Relaxed point defects in Re7Os (Fm-3m)

Each is one defect in a periodic cell, named by the atoms that it adds and removes. Nearby atoms may have rearranged, and its site needn't be the most stable one. Unless it was free, the lattice is the bulk crystal's, which may come from another functional.

Cu in place of one Re atom (CuOs6Re41), relaxed in r2SCAN:
48
Lattice="7.7688 3.8844 -3.8844 3.8844 -7.7688 -3.8844 -7.7688 3.8844 -3.8844" pbc="T T T"
Re 1.941 0.007 -9.709
Re -1.941 -1.94 -7.762
Re 1.944 -1.944 -7.763
Re 5.826 -1.946 -7.764
Re 9.707 -1.943 -7.765
Re 0 -0.009 -7.778
Os 3.891 0.006 -7.774
Re 1.944 1.945 -7.763
Os 0.007 3.89 -7.775
Re -1.938 -3.881 -5.827
Re 1.943 -3.879 -5.83
Re 5.825 -3.879 -5.828
Re -3.884 -1.94 -5.824
Re 0.006 -1.943 -5.828
Re 3.884 -1.938 -5.822
Re 7.763 -1.944 -5.827
Re -1.944 0.006 -5.824
Re 1.942 0 -5.827
Re 5.829 -0.006 -5.83
Re -3.878 1.944 -5.826
Re 0 1.938 -5.831
Re 3.878 1.943 -5.825
Re -1.94 3.879 -5.825
Re 1.941 3.879 -5.823
Re 5.822 3.881 -5.826
Re 0.002 5.828 -5.828
Re 0 -3.885 -3.885
Os 3.877 -3.89 -3.879
Re -1.942 -1.942 -3.884
Re 1.94 -1.945 -3.89
Re 5.827 -1.942 -3.884
Re -3.884 0 -3.884
Os -0.007 -0.006 -3.879
Re 3.884 0.009 -3.876
Re -5.822 1.943 -3.888
Re -1.941 1.946 -3.889
Re 1.94 1.944 -3.89
Re 5.826 1.94 -3.891
Os -3.888 3.884 -3.884
Re 0 3.884 -3.884
Os 3.888 3.885 -3.885
Re 1.942 -3.884 -1.942
Re 0 -1.945 -1.945
Re 1.943 -0.007 -1.945
Re -3.884 1.942 -1.942
Re -0.002 1.941 -1.941
Re 3.884 1.942 -1.942
Cu 0 0 0

Cu in place of one Os atom (CuOs5Re42), relaxed in r2SCAN:
48
Lattice="7.7688 3.8844 -3.8844 3.8844 -7.7688 -3.8844 -7.7688 3.8844 -3.8844" pbc="T T T"
Re 0.011 -1.932 -9.705
Re 3.889 -1.934 -9.704
Re 1.947 0.003 -9.71
Re 3.884 1.939 -9.712
Re 1.952 3.884 -9.699
Os 0.005 -3.881 -7.766
Re 1.95 -1.953 -7.774
Re -1.938 -1.939 -7.767
Re 5.832 -1.938 -7.767
Re 5.821 1.928 -7.772
Re 1.949 1.954 -7.771
Os 0.006 3.888 -7.766
Re 1.952 5.82 -7.763
Re 0.001 0 -7.748
Os 3.89 0.019 -7.749
Re 0 -5.819 -5.818
Re 3.889 -5.808 -5.809
Re -1.94 -3.888 -5.836
Re 1.946 -3.882 -5.826
Re 5.836 -3.875 -5.811
Re 0.005 -1.956 -5.842
Re 3.895 -1.942 -5.83
Re 7.773 -1.947 -5.832
Re -1.951 -0.002 -5.838
Re 1.959 -0.002 -5.841
Re 5.829 -0.003 -5.818
Re -3.879 1.944 -5.825
Re 3.89 1.944 -5.825
Re 7.78 1.938 -5.817
Re 0 1.954 -5.833
Re -1.94 3.891 -5.833
Re 1.948 3.892 -5.834
Re 5.821 3.893 -5.807
Re 1.944 -5.812 -3.875
Re 0.008 -3.862 -3.885
Os 3.891 -3.881 -3.882
Re 1.961 -1.951 -3.888
Re 5.828 -1.93 -3.887
Re -3.856 0.002 -3.882
Cu 0.005 0.003 -3.883
Re 3.867 0.004 -3.883
Re 5.831 1.938 -3.877
Re -1.95 1.958 -3.878
Re 1.958 1.961 -3.878
Re 0.002 3.868 -3.88
Os 3.89 3.87 -3.898
Re 1.96 0.007 -1.929
Re 0.008 0.005 -0.018
